Crystal record: LaRh6Sn4 (P-6m2)

The starting structure is a guess, made by putting other elements into another crystal's structure, and relaxing or resizing it with learned potentials.

r2SCAN: meta-GGA DFT (our DFT code), gave the structure
PBEsol: plane-wave DFT (our DFT code), relaxed for itself
PET-OMAD-S: machine-learned potential, relaxed for itself
HISS: hybrid DFT (our DFT code), relaxed for itself

Computing times, on virtual CPUs of a shared AMD EPYC server
Method | k-points | One run
r2SCAN (our DFT code) | 5×5×8 | 92 s on 1 CPU
r2SCAN (VASP) | 5×5×8 | not given
PBEsol (our DFT code) | 5×5×8 | 65 s on 1 CPU
r2SCAN-L (VASP) | 5×5×8 | not given
r2SCAN+rVV10 (our DFT code) | 5×5×8 | 61 s on 1 CPU
HISS (our DFT code) | 5×5×8 | 1.8 min on 8 CPUs
HSE06 (our DFT code) | 5×5×8 | 92 s on 8 CPUs
PET-OMAD-S | n/a | under 1 s on 1 CPU
One run is the wall time to compute the 11-atom cell from scratch, at fixed geometry with those k-points, plus any analysis of its bands, orbitals and charges, which differs between methods.

HISS tends to make a metal's bands too wide and its moments too large, so a GGA is often nearer to measurement. HISS is a doubly range-separated hybrid on PBE, with exact exchange only at middle range. The density of states is a broadened average over interpolated bands, and can be 20% or more from the value at the Fermi level itself.

The crystal is hexagonal (P-6m2). Its primitive cell in extended XYZ format, in Å:
11
Lattice="7.5679 0 0 -3.784 6.554 0 0 0 4.0914" pbc="T T T"
Rh 2.272 3.058 0
Rh 5.296 3.058 0
Rh 3.784 0.438 0
Rh -1.481 5.225 2.046
Rh 1.481 5.225 2.046
Rh 0 2.659 2.046
Sn 0 4.369 0
Sn 5.325 1.295 2.046
Sn 2.243 1.295 2.046
Sn 3.784 3.964 2.046
La 0 0 0

Formation energy (eV/atom): r2SCAN gives −0.594, PBEsol gives −0.568, PET-OMAD-S gives −0.570
Bulk modulus (GPa): PBEsol gives 163, PET-OMAD-S gives 157
Density of states within 0.4 eV of E_F (states/eV per atom): r2SCAN gives 0.46, PBEsol gives 0.49, HISS gives 0.29
Shear modulus (GPa): PBEsol gives 53, PET-OMAD-S gives 47

The hybrid HSE06 in our DFT code disagrees on the formation energy, giving −0.765 eV/atom.

At 0 K, PBEsol finds no imaginary vibration at the zone centre.